Relaxed structures: P63mc BeO(10-10) on I-42d MgSiAs2(110)

4 cells of BeO(10-10) on 1 of MgSiAs2(110), with [2-423] along [1-11]; the film is strained by −0.8% and −4.4% in the plane and +1.2% along its normal. The learned potential PET-MAD placed the film on the substrate, for up to three pairs of terminations. DFT then relaxed up to 6 Å on each side of the interface, with the rest of the substrate held and the rest of the film rigid, and the same atoms of each slab alone.

The interface (22 As, 56 Be, 11 Mg, 56 O and 11 Si atoms), relaxed in r2SCAN+rVV10:
156
Lattice="6.7728 0 0 -1.6317 6.5733 0 0 0 51.2" pbc="T T F"
As 2.392 0.627 6.518
As 5.247 4.167 6.951
Mg 2.841 3.062 7.303
Si -1.135 6.445 7.397
As 5.782 0.911 8.846
Mg 3.322 0.008 8.935
Si -0.794 3.27 9.01
As 1.436 4.006 9.243
As 4.841 3.976 10.971
Si 2.594 3.285 11.148
Mg 5.123 6.568 11.127
As 2.433 0.935 11.258
As 1.613 4.227 13.062
Si 3.386 0 13.212
Mg -0.816 3.287 13.212
As 5.63 0.703 13.362
As 2.243 0.703 15.148
Si 0 0 15.298
Mg 2.571 3.287 15.298
As 4.999 4.227 15.449
As 5.815 0.94 17.234
Mg 3.386 0 17.384
Si -0.816 3.287 17.384
As 1.427 3.99 17.535
As 4.814 3.99 19.32
Mg 0 0 19.471
Si 2.571 3.287 19.471
As 2.429 0.94 19.621
As 1.613 4.227 21.407
Si 3.386 0 21.557
Mg -0.816 3.287 21.557
As 5.63 0.703 21.707
As 2.21 0.756 23.439
Si 6.767 0.009 23.643
Mg 2.557 3.34 23.729
As 5.023 4.235 23.794
Mg 3.346 0.011 25.601
As 5.772 0.946 25.558
Si -0.764 3.283 25.711
As 1.452 4.036 26.055
As 4.896 3.922 27.66
Mg -1.607 6.526 27.75
As 2.435 0.835 27.786
Si 2.694 3.075 27.836
O 2.443 3.567 29.568
O 6.592 0.241 29.766
Be 5.426 3.107 29.82
Be 1.207 6.443 29.814
O 4.513 1.894 29.942
O 0.284 5.205 29.864
Be 0.809 1.423 29.955
Be 3.369 4.765 30.015
O 0.087 2.708 30.519
Be 0.996 4.01 30.492
Be 5.244 0.693 30.554
Be 3.202 2.271 30.619
O 4.718 4.359 30.644
Be -1.035 5.608 30.573
O 2.622 5.99 30.566
O 2.149 1.092 30.697
O 1.359 4.332 32.119
Be 1.852 0.673 32.22
O 5.561 1.054 32.165
Be -0.239 2.321 32.16
O 3.436 2.724 32.177
Be 4.436 3.967 32.207
Be 2.319 5.612 32.172
O -0.765 5.993 32.181
Be 0.005 4.789 32.941
O 3.216 0.237 32.97
Be 4.209 1.504 32.953
O 1.101 1.892 32.974
Be 2.091 3.15 32.956
O 5.791 3.523 32.957
O 3.671 5.174 32.967
Be 4.667 6.434 32.962
O 6.598 0.24 34.521
Be 0.81 1.502 34.529
O 4.497 1.883 34.521
Be 5.482 3.145 34.529
O 2.395 3.526 34.521
Be 3.381 4.789 34.529
O 0.294 5.17 34.521
Be 1.28 6.432 34.529
Be 5.247 0.68 35.316
O 2.161 1.061 35.324
Be 3.146 2.324 35.316
O 0.06 2.705 35.324
Be 1.045 3.967 35.316
O 4.732 4.348 35.324
Be -1.056 5.61 35.316
O 2.631 5.991 35.324
Be 1.861 0.68 36.886
O 5.547 1.061 36.879
Be -0.24 2.324 36.886
O 3.446 2.705 36.879
Be 4.431 3.967 36.886
O 1.345 4.348 36.879
Be 2.33 5.61 36.886
O -0.756 5.991 36.879
O 3.212 0.24 37.681
Be 4.197 1.502 37.673
O 1.111 1.883 37.681
Be 2.095 3.145 37.673
O 5.782 3.526 37.681
Be -0.006 4.789 37.673
O 3.681 5.17 37.681
Be 4.666 6.432 37.673
O 6.598 0.24 39.236
Be 0.81 1.502 39.243
O 4.497 1.883 39.236
Be 5.482 3.145 39.243
O 2.395 3.526 39.236
Be 3.381 4.789 39.243
O 0.294 5.17 39.236
Be 1.28 6.432 39.243
Be 5.247 0.68 40.03
O 2.161 1.061 40.038
Be 3.146 2.324 40.03
O 0.06 2.705 40.038
Be 1.045 3.967 40.03
O 4.732 4.348 40.038
Be -1.056 5.61 40.03
O 2.631 5.991 40.038
Be 1.867 0.686 41.609
O 5.55 1.065 41.588
Be -0.234 2.329 41.609
O 3.449 2.708 41.588
Be 4.438 3.973 41.609
O 1.348 4.352 41.588
Be 2.337 5.616 41.609
O -0.753 5.995 41.588
Be 4.191 1.493 42.338
Be 2.09 3.136 42.338
Be -0.011 4.78 42.338
Be 4.66 6.423 42.338
O 3.213 0.242 42.388
O 1.112 1.885 42.388
O 5.784 3.528 42.388
O 3.683 5.172 42.388
O 6.602 0.244 43.95
O 4.501 1.887 43.95
O 2.4 3.53 43.95
O 0.298 5.174 43.95
Be 0.816 1.508 44.049
Be 5.488 3.152 44.049
Be 3.387 4.795 44.049
Be 1.286 6.438 44.049
Be 5.172 0.581 44.477
Be 3.071 2.224 44.477
Be 0.97 3.867 44.477
Be -1.131 5.511 44.477
O 2.167 1.07 44.733
O 0.066 2.713 44.733
O 4.738 4.357 44.733
O 2.637 6 44.733

The strained slab of P63mc BeO(10-10) alone (56 Be and 56 O atoms), relaxed in r2SCAN+rVV10:
112
Lattice="6.7728 0 0 -1.6317 6.5733 0 0 0 28" pbc="T T F"
O 6.589 0.265 6.536
O 4.488 1.909 6.536
O 2.387 3.552 6.536
O 0.286 5.196 6.536
Be 0.718 1.418 6.782
Be 5.389 3.062 6.782
Be 3.288 4.705 6.782
Be 1.187 6.348 6.782
Be 5.238 0.703 7.212
Be 3.137 2.346 7.212
Be 1.035 3.989 7.212
Be -1.065 5.633 7.213
O 2.146 1.08 7.313
O 0.045 2.724 7.314
O 4.717 4.367 7.314
O 2.616 6.01 7.314
Be 1.842 0.691 8.93
O 5.534 1.081 8.885
Be -0.26 2.334 8.93
O 3.433 2.725 8.885
Be 4.413 3.977 8.93
O 1.332 4.368 8.885
Be 2.311 5.621 8.93
O -0.77 6.012 8.885
O 3.199 0.261 9.686
Be 4.19 1.528 9.664
O 1.097 1.904 9.686
Be 2.089 3.171 9.664
O 5.769 3.547 9.686
Be -0.012 4.815 9.664
O 3.668 5.19 9.686
Be 4.659 6.458 9.664
O 6.584 0.258 11.242
Be 0.797 1.521 11.249
O 4.483 1.902 11.242
Be 5.468 3.164 11.249
O 2.382 3.545 11.242
Be 3.367 4.807 11.249
O 0.281 5.188 11.242
Be 1.266 6.451 11.249
Be 5.233 0.699 12.036
O 2.147 1.08 12.044
Be 3.132 2.343 12.036
O 0.046 2.723 12.044
Be 1.031 3.986 12.036
O 4.718 4.367 12.044
Be -1.07 5.629 12.036
O 2.617 6.01 12.044
Be 1.847 0.699 13.606
O 5.533 1.08 13.599
Be -0.254 2.342 13.606
O 3.432 2.723 13.599
Be 4.418 3.986 13.606
O 1.331 4.367 13.599
Be 2.317 5.629 13.606
O -0.77 6.01 13.599
O 3.198 0.258 14.401
Be 4.183 1.521 14.393
O 1.097 1.902 14.401
Be 2.082 3.164 14.393
O 5.768 3.545 14.401
Be -0.019 4.808 14.393
O 3.667 5.188 14.401
Be 4.652 6.451 14.393
O 6.584 0.258 15.956
Be 0.797 1.521 15.963
O 4.483 1.902 15.956
Be 5.468 3.164 15.963
O 2.382 3.545 15.956
Be 3.367 4.807 15.963
O 0.281 5.188 15.956
Be 1.266 6.451 15.963
Be 5.233 0.699 16.75
O 2.147 1.08 16.758
Be 3.132 2.343 16.75
O 0.046 2.723 16.758
Be 1.031 3.986 16.75
O 4.718 4.367 16.758
Be -1.07 5.629 16.75
O 2.617 6.01 16.758
Be 1.854 0.705 18.329
O 5.536 1.084 18.308
Be -0.248 2.348 18.329
O 3.435 2.727 18.308
Be 4.424 3.991 18.329
O 1.334 4.37 18.308
Be 2.323 5.635 18.329
O -0.767 6.014 18.308
O 3.2 0.261 19.108
Be 4.177 1.512 19.058
O 1.099 1.904 19.108
Be 2.076 3.155 19.058
O 5.77 3.547 19.108
Be -0.025 4.798 19.058
O 3.669 5.19 19.108
Be 4.647 6.442 19.058
O 6.588 0.262 20.67
O 4.487 1.906 20.67
O 2.386 3.549 20.67
O 0.285 5.192 20.67
Be 0.803 1.527 20.769
Be 5.474 3.171 20.769
Be 3.373 4.814 20.769
Be 1.272 6.457 20.769
Be 5.158 0.6 21.197
Be 3.057 2.243 21.197
Be 0.956 3.886 21.197
Be -1.145 5.529 21.197
O 2.153 1.089 21.453
O 0.052 2.732 21.453
O 4.724 4.376 21.453
O 2.623 6.019 21.453
